Relaxed structures: In0.1875Al0.125Ga0.6875As/In0.0625Ga0.9375As0.8125P0.1875 on GaAs(001)

Each layer is strained to the substrate's lattice, and an alloy is one quasirandom cell.

A superlattice of the two layers (Al2As44Ga39In7P4), relaxed in r2SCAN:
96
Lattice="7.9917 0 0 0 7.9917 0 0 0 34.31" pbc="T T T"
Ga 0 3.995 0.739
Ga 3.994 3.999 0.815
In 4.008 7.982 0.765
In 7.977 7.99 0.762
As 1.967 3.997 2.201
As 6.023 3.997 2.201
As 1.995 7.989 2.379
As 5.994 7.989 2.402
Ga 1.974 2.045 3.691
Ga 6.015 2.051 3.699
Ga 1.971 5.945 3.694
Ga 6.016 5.939 3.701
As 0 2.005 5.149
As 3.992 2.102 5.057
As 3.992 5.889 5.057
As 7.99 5.983 5.151
Ga 0.001 3.995 6.559
Ga 3.993 3.996 6.558
In 3.993 7.99 6.569
Al 7.99 7.989 6.576
As 1.996 3.986 7.965
As 5.995 3.994 7.964
As 1.897 7.988 8.097
As 6.088 7.991 8.095
Al 1.978 2.037 9.434
Ga 6.012 2.043 9.438
Ga 1.978 5.938 9.43
Ga 6.011 5.945 9.434
As 3.992 2.077 10.807
As 3.993 5.918 10.808
As 0.004 2.105 10.86
As 0 5.89 10.861
Ga 3.997 3.997 12.296
In 0.006 0.002 12.372
In 3.989 0.002 12.36
Ga 7.988 3.996 12.379
As 2.031 3.997 13.759
As 5.959 3.998 13.762
As 2.002 0.003 14.006
As 5.988 0.002 13.981
Ga 2.025 2.074 15.283
Ga 5.966 2.059 15.268
Ga 2.024 5.922 15.281
Ga 5.968 5.936 15.268
As 7.984 2.133 16.629
As 7.985 5.863 16.629
As 4.003 2.033 16.732
As 4.004 5.961 16.729
In 0.01 0.001 18.082
Ga 3.995 0 18.112
Ga 4.045 3.998 18.185
Ga 7.943 3.998 18.176
As 1.998 3.999 19.544
P 5.995 3.999 19.55
As 2.086 0 19.618
As 5.913 0 19.593
Ga 5.984 2.052 20.924
Ga 5.98 5.943 20.931
Ga 2.016 2.026 20.979
Ga 2.019 5.969 20.986
As 7.978 2.013 22.345
As 7.978 5.981 22.347
As 4.017 2.025 22.369
As 4.016 5.971 22.388
Ga 7.984 0.002 23.736
Ga 4.005 0.012 23.757
Ga 4.047 3.987 23.8
Ga 7.945 3.997 23.782
As 2.005 3.99 25.139
P 5.991 3.989 25.145
As 1.989 0.013 25.161
As 6.004 0.011 25.16
Ga 6.021 2.055 26.528
Ga 5.984 5.941 26.491
Ga 2.012 5.977 26.539
Ga 1.965 2.024 26.578
P 7.972 2.093 27.873
As 7.976 5.902 27.879
As 4.011 2.001 27.951
As 4.014 5.991 27.952
In 7.978 0.044 29.338
Ga 7.944 3.95 29.325
Ga 4.01 0.002 29.372
Ga 4.041 3.993 29.364
As 1.99 3.984 30.704
P 5.999 3.983 30.709
As 2.084 0.005 30.857
As 5.907 0.003 30.88
Ga 5.985 5.887 32.139
Ga 2.02 2.052 32.19
Ga 5.972 2.096 32.155
Ga 2.008 5.935 32.172
As 7.983 2.089 33.545
As 7.983 5.9 33.543
As 4.005 2.117 33.599
As 4.004 5.868 33.576
